Relaxed surfaces of AgGaSe2 (P-4m2)

Miller indices refer to the conventional cell with roughly a = 4.0 Å, c = 6.0 Å. A slab's termination, or an adsorbate's site, needn't be the most stable one. Unless it was free, the lattice is the bulk crystal's, which may come from another functional.

A (001) slab (6 Ag, 6 Ga and 12 Se atoms), relaxed in r2SCAN+rVV10:
24
Lattice="5.556 0 0 0 5.556 0 0 0 33.3908" pbc="T T F"
Ag 0 0 8.36
Se 1.652 1.652 8.927
Se 3.904 3.904 8.927
Ga 2.778 0 10.367
Ga 0 2.778 10.367
Se 4.25 1.306 11.806
Se 1.306 4.25 11.806
Ag 2.778 2.778 13.357
Ag 0 0 13.714
Se 1.46 1.46 15.269
Se 4.096 4.096 15.269
Ga 2.778 0 16.695
Ga 0 2.778 16.695
Se 4.238 1.318 18.121
Se 1.318 4.238 18.121
Ag 2.778 2.778 19.677
Ag 0 0 20.033
Se 1.472 1.472 21.585
Se 4.084 4.084 21.585
Ga 2.778 0 23.024
Ga 0 2.778 23.024
Se 4.43 1.126 24.464
Se 1.126 4.43 24.464
Ag 2.778 2.778 25.031

A (001) slab (3 Ag, 3 Ga and 6 Se atoms), relaxed in r2SCAN+rVV10 with the first 6 atoms held:
12
Lattice="3.9287 0 0 0 3.9287 0 0 0 31.6517" pbc="T T F"
Se 1.964 0 11.791
Ag 0 0 13.53
Se 0 1.964 15.269
Ga 1.964 1.964 16.695
Se 1.964 0 18.121
Ag 0 0 19.861
Ag 0 0 7.228
Se 0 1.964 8.907
Ga 1.964 1.964 10.377
Se 0 1.964 21.537
Ga 1.964 1.964 23.036
Se 1.964 0 24.425

A (113) slab (14 Ag, 14 Ga and 28 Se atoms), relaxed in r2SCAN+rVV10 with the first 22 atoms held:
56
Lattice="10.828 0 0 -2.8509 10.7401 0 0 0 26.1623" pbc="T T F"
Se 8.281 0.761 11.105
Se 6.856 6.131 11.105
Ga 9.115 5.294 11.401
Ga 7.689 10.664 11.401
Se 1.259 1.771 11.696
Se -0.167 7.141 11.696
Ag 3.701 0.982 12.241
Ag 2.275 6.352 12.241
Se 5.43 2.879 12.786
Se 4.005 8.249 12.786
Ga 7.689 2.041 13.081
Ga 6.264 7.411 13.081
Se 9.236 3.889 13.377
Se 7.81 9.259 13.377
Ag 0.85 3.1 13.921
Ag -0.576 8.47 13.921
Se 2.579 4.996 14.466
Se 1.154 10.366 14.466
Ga 4.838 4.159 14.761
Ga 3.413 9.529 14.761
Se 7.81 0.636 15.057
Se 6.385 6.006 15.057
Se 2.04 2.46 7.692
Se 0.3 7.405 7.743
Se 5.797 2.842 7.946
Se 4.085 8.306 7.858
Ag 0.788 0.422 8.127
Ga 2.418 6.889 8.596
Ga 4.049 1.537 8.661
Ag 7.879 2.575 9.334
Se -1.029 4.292 9.316
Ag 5.957 7.563 9.259
Se 8.158 9.233 9.478
Ga -0.329 8.536 9.713
Ga 1.118 3.353 9.807
Se 2.884 5.051 10.077
Se 1.343 10.355 10.062
Ag 5.396 3.949 10.293
Ag 3.895 9.359 10.305
Ag 8.764 4.892 15.856
Ag 7.318 10.215 15.875
Se 1.004 1.617 16.034
Se -0.373 7.087 16.155
Ga 3.386 1.095 16.346
Ga 1.969 6.258 16.459
Se 3.675 8.018 16.676
Ag 7.321 2.448 16.825
Se 4.781 2.969 16.845
Ag 6.38 7.662 16.927
Ga 0.361 3.417 17.493
Ga -1.073 8.866 17.581
Ag 2.299 9.47 18.051
Se 9.013 3.718 18.185
Se 1.924 4.916 18.395
Se 7.616 9.228 18.351
Se 0.234 10.666 18.504
